Relaxed structures from a DFT study of these cases:
- atomic H on the Si-terminated TaSi2(10-12) surface; 1.0 H atoms/nm²
- subsurface interstitial H under the Si-terminated TaSi2(10-12) surface; 1.0 H atoms/nm²
- inward diffusion of H at the Si-terminated TaSi2(10-12) surface; 1.0 H atoms/nm²
- outward diffusion of H at the Si-terminated TaSi2(10-12) surface; 1.0 H atoms/nm²
- the transition state for diffusion of H into the Si-terminated TaSi2(10-12) surface; 1.0 H atoms/nm²

They can include metastable forms, forms that only their symmetry keeps from distorting, and reference structures, such as a clean host or a free molecule. Many lattices were held, and may come from another functional. Learned potentials proposed many of the starting structures, and made any amorphous part.

A slab (1 H, 52 Si and 24 Ta atoms), relaxed in rev-vdW-DF2 with the first 24 atoms held:
77
Lattice="9.6002 0 0 0 10.607 0 0 0 23.9" pbc="T T F"
Si 1.147 6.573 5.538
Si 5.947 6.573 5.538
Si 3.547 10.157 5.5
Si 8.347 10.157 5.5
Si 2.4 2.47 5.988
Si 7.2 2.47 5.988
Si 3.654 5.536 6.361
Si 8.454 5.536 6.361
Ta 1.2 9.047 6.38
Ta 6 9.047 6.38
Ta 0 1.433 6.81
Ta 4.8 1.433 6.81
Ta 1.2 4.425 7.24
Ta 6 4.425 7.24
Si 3.654 7.937 7.259
Si 8.454 7.937 7.259
Si 2.4 0.395 7.632
Si 7.2 0.395 7.632
Si 3.547 3.315 8.12
Si 8.347 3.315 8.12
Si 1.147 6.899 8.082
Si 5.947 6.899 8.082
Si 0 9.819 8.569
Si 4.8 9.819 8.569
Si 1.257 2.27 8.924
Si 6.052 2.263 8.933
Ta 3.587 5.79 8.981
Ta 8.391 5.792 8.979
Ta 2.392 8.765 9.42
Ta 7.194 8.767 9.417
Ta 3.593 1.16 9.833
Ta 8.399 1.158 9.832
Si 1.244 4.675 9.819
Si 6.043 4.674 9.822
Si 0.004 7.757 10.249
Si 4.788 7.755 10.217
Si 1.141 0.048 10.696
Si 5.933 0.056 10.723
Si 3.555 3.647 10.677
Si 8.338 3.649 10.687
Si 2.369 6.584 11.164
Si 7.175 6.571 11.155
Ta 1.2 2.54 11.547
Ta 5.995 2.542 11.554
Si 3.642 9.637 11.561
Si 8.441 9.643 11.56
Ta 9.593 5.55 11.95
Ta 4.797 5.561 11.963
Si 3.672 1.43 12.434
Si 8.446 1.447 12.427
Ta 5.971 8.514 12.412
Ta 1.166 8.526 12.513
Si 2.404 4.5 12.761
Si 7.174 4.525 12.791
Si 1.119 0.449 13.209
Si 5.962 0.363 13.343
Si 3.531 7.41 13.29
Si 8.332 7.425 13.252
Si 4.792 3.264 13.816
Si 9.594 3.298 13.775
Ta 3.585 9.878 14.147
Ta 8.343 9.881 14.145
Si 1.172 6.204 14.238
Si 5.962 6.428 14.307
H 1.137 7.846 14.353
Ta 2.386 2.288 14.503
Ta 7.194 2.313 14.494
Ta 3.581 5.229 14.921
Ta 8.385 5.241 14.94
Si 5.979 8.878 15.062
Si 1.184 9.702 15.219
Si 4.891 1.257 15.37
Si 0.005 1.367 15.397
Si 5.96 4.342 15.722
Si 3.922 7.649 15.693
Si 8.343 7.685 15.654
Si 1.136 4.26 15.777

A slab (1 H, 52 Si and 24 Ta atoms), relaxed in rev-vdW-DF2 with the first 24 atoms held:
77
Lattice="9.6002 0 0 0 10.607 0 0 0 23.9" pbc="T T F"
Si 1.147 6.573 5.538
Si 5.947 6.573 5.538
Si 3.547 10.157 5.5
Si 8.347 10.157 5.5
Si 2.4 2.47 5.988
Si 7.2 2.47 5.988
Si 3.654 5.536 6.361
Si 8.454 5.536 6.361
Ta 1.2 9.047 6.38
Ta 6 9.047 6.38
Ta 0 1.433 6.81
Ta 4.8 1.433 6.81
Ta 1.2 4.425 7.24
Ta 6 4.425 7.24
Si 3.654 7.937 7.259
Si 8.454 7.937 7.259
Si 2.4 0.395 7.632
Si 7.2 0.395 7.632
Si 3.547 3.315 8.12
Si 8.347 3.315 8.12
Si 1.147 6.899 8.082
Si 5.947 6.899 8.082
Si 0 9.819 8.569
Si 4.8 9.819 8.569
Si 1.252 2.264 8.934
Si 6.048 2.263 8.93
Ta 3.586 5.788 8.98
Ta 8.393 5.788 8.98
Ta 2.39 8.771 9.412
Ta 7.191 8.768 9.413
Ta 3.594 1.162 9.825
Ta 8.392 1.156 9.831
Si 1.248 4.67 9.823
Si 6.043 4.671 9.827
Si 0.002 7.754 10.237
Si 4.782 7.751 10.209
Si 1.135 0.051 10.722
Si 5.929 0.054 10.72
Si 8.344 3.647 10.689
Si 3.549 3.653 10.693
Si 2.372 6.58 11.161
Si 7.182 6.568 11.153
Ta 1.205 2.543 11.553
Ta 6.008 2.537 11.55
Si 3.652 9.638 11.554
Si 8.442 9.639 11.553
Ta 9.597 5.538 11.966
Ta 4.801 5.57 11.97
Si 3.665 1.439 12.425
Si 8.462 1.438 12.426
Ta 5.967 8.506 12.386
Ta 1.173 8.516 12.491
Si 2.378 4.523 12.796
Si 7.177 4.512 12.792
Si 8.342 7.415 13.24
Si 1.18 0.393 13.284
Si 5.976 0.351 13.334
Si 3.507 7.403 13.298
Si 0.004 3.275 13.806
Si 4.805 3.274 13.807
Ta 3.569 9.867 14.132
Ta 8.374 9.861 14.126
Si 1.184 6.379 14.251
Si 5.97 6.434 14.313
Ta 2.4 2.301 14.497
Ta 7.198 2.302 14.49
Ta 3.602 5.244 14.926
Ta 8.391 5.247 14.924
Si 5.98 8.866 15.015
Si 1.132 9.068 15.161
Si 0.099 1.188 15.337
Si 4.882 1.252 15.335
Si 8.287 7.685 15.647
Si 1.163 4.346 15.718
Si 5.975 4.335 15.715
Si 3.923 7.674 15.687
H 1.165 8.197 16.413

A slab (1 H, 52 Si and 24 Ta atoms), relaxed in rev-vdW-DF2 with the first 24 atoms held:
77
Lattice="9.6002 0 0 0 10.607 0 0 0 23.9" pbc="T T F"
Si 1.147 6.573 5.538
Si 5.947 6.573 5.538
Si 3.547 10.157 5.5
Si 8.347 10.157 5.5
Si 2.4 2.47 5.988
Si 7.2 2.47 5.988
Si 3.654 5.536 6.361
Si 8.454 5.536 6.361
Ta 1.2 9.047 6.38
Ta 6 9.047 6.38
Ta 0 1.433 6.81
Ta 4.8 1.433 6.81
Ta 1.2 4.425 7.24
Ta 6 4.425 7.24
Si 3.654 7.937 7.259
Si 8.454 7.937 7.259
Si 2.4 0.395 7.632
Si 7.2 0.395 7.632
Si 3.547 3.315 8.12
Si 8.347 3.315 8.12
Si 1.147 6.899 8.082
Si 5.947 6.899 8.082
Si 0 9.819 8.569
Si 4.8 9.819 8.569
Si 1.254 2.267 8.932
Si 6.052 2.262 8.931
Ta 3.582 5.784 8.981
Ta 8.387 5.787 8.986
Ta 2.39 8.768 9.412
Ta 7.191 8.762 9.421
Ta 3.595 1.16 9.829
Ta 8.39 1.156 9.835
Si 1.234 4.671 9.836
Si 6.035 4.665 9.83
Si 4.786 7.745 10.219
Si 0.004 7.782 10.159
Si 1.138 0.067 10.713
Si 5.936 0.052 10.722
Si 3.541 3.644 10.698
Si 8.34 3.646 10.703
Si 7.15 6.551 11.149
Si 2.376 6.553 11.163
Si 3.651 9.638 11.547
Ta 1.194 2.542 11.559
Ta 5.998 2.533 11.556
Si 8.445 9.64 11.567
Ta 4.789 5.549 11.976
Ta 9.583 5.555 12
H 9.325 7.399 12.326
Si 3.662 1.431 12.436
Si 8.46 1.426 12.443
Ta 1.214 8.547 12.39
Ta 5.966 8.511 12.419
Si 2.377 4.504 12.797
Si 7.161 4.493 12.806
Si 1.153 0.368 13.341
Si 5.958 0.353 13.344
Si 3.519 7.399 13.29
Si 8.058 7.34 13.477
Si 4.788 3.259 13.816
Si 9.587 3.262 13.817
Ta 3.559 9.863 14.123
Ta 8.361 9.858 14.144
Si 1.2 6.406 14.339
Si 5.915 6.389 14.346
Ta 2.387 2.294 14.499
Ta 7.186 2.283 14.506
Ta 3.585 5.235 14.938
Ta 8.393 5.235 14.943
Si 1.202 8.939 15.039
Si 5.979 8.965 15.092
Si 0.06 1.241 15.358
Si 4.852 1.244 15.353
Si 1.164 4.32 15.727
Si 5.961 4.313 15.733
Si 3.919 7.675 15.692
Si 8.848 7.656 15.745

A slab (1 H, 52 Si and 24 Ta atoms), relaxed in rev-vdW-DF2 with the first 24 atoms held:
77
Lattice="9.6002 0 0 0 10.607 0 0 0 23.9" pbc="T T F"
Si 1.147 6.573 5.538
Si 5.947 6.573 5.538
Si 3.547 10.157 5.5
Si 8.347 10.157 5.5
Si 2.4 2.47 5.988
Si 7.2 2.47 5.988
Si 3.654 5.536 6.361
Si 8.454 5.536 6.361
Ta 1.2 9.047 6.38
Ta 6 9.047 6.38
Ta 0 1.433 6.81
Ta 4.8 1.433 6.81
Ta 1.2 4.425 7.24
Ta 6 4.425 7.24
Si 3.654 7.937 7.259
Si 8.454 7.937 7.259
Si 2.4 0.395 7.632
Si 7.2 0.395 7.632
Si 3.547 3.315 8.12
Si 8.347 3.315 8.12
Si 1.147 6.899 8.082
Si 5.947 6.899 8.082
Si 0 9.819 8.569
Si 4.8 9.819 8.569
Si 1.255 2.269 8.931
Si 6.052 2.264 8.931
Ta 3.589 5.785 8.978
Ta 8.392 5.784 8.977
Ta 2.387 8.768 9.416
Ta 7.188 8.768 9.409
Ta 3.595 1.163 9.829
Ta 8.391 1.161 9.833
Si 1.239 4.674 9.831
Si 6.041 4.665 9.826
Si 9.584 7.749 10.231
Si 4.787 7.751 10.216
Si 1.137 0.066 10.713
Si 5.937 0.055 10.719
Si 3.544 3.649 10.697
Si 8.349 3.654 10.702
Si 7.167 6.565 11.126
Si 2.383 6.559 11.155
Si 3.657 9.644 11.547
Si 8.444 9.652 11.535
Ta 1.201 2.544 11.559
Ta 6.001 2.538 11.555
Ta 4.8 5.554 11.97
Ta 9.594 5.569 11.986
Si 3.661 1.438 12.433
Si 8.463 1.442 12.433
Ta 1.226 8.537 12.392
Ta 5.974 8.518 12.413
Si 2.378 4.515 12.794
Si 7.174 4.502 12.798
Si 1.167 0.37 13.348
Si 5.958 0.359 13.346
Si 8.127 7.288 13.334
Si 3.533 7.401 13.283
H 9.456 8.414 13.651
Si 4.794 3.27 13.812
Si 9.597 3.271 13.817
Ta 3.568 9.871 14.122
Ta 8.358 9.852 14.13
Si 1.196 6.418 14.312
Si 5.94 6.412 14.335
Ta 2.394 2.299 14.502
Ta 7.193 2.296 14.498
Ta 3.593 5.244 14.93
Ta 8.396 5.245 14.943
Si 1.251 8.888 15.122
Si 5.984 8.93 15.073
Si 0.051 1.256 15.35
Si 4.858 1.256 15.354
Si 1.172 4.343 15.722
Si 5.97 4.33 15.723
Si 3.917 7.676 15.695
Si 8.692 7.663 15.762
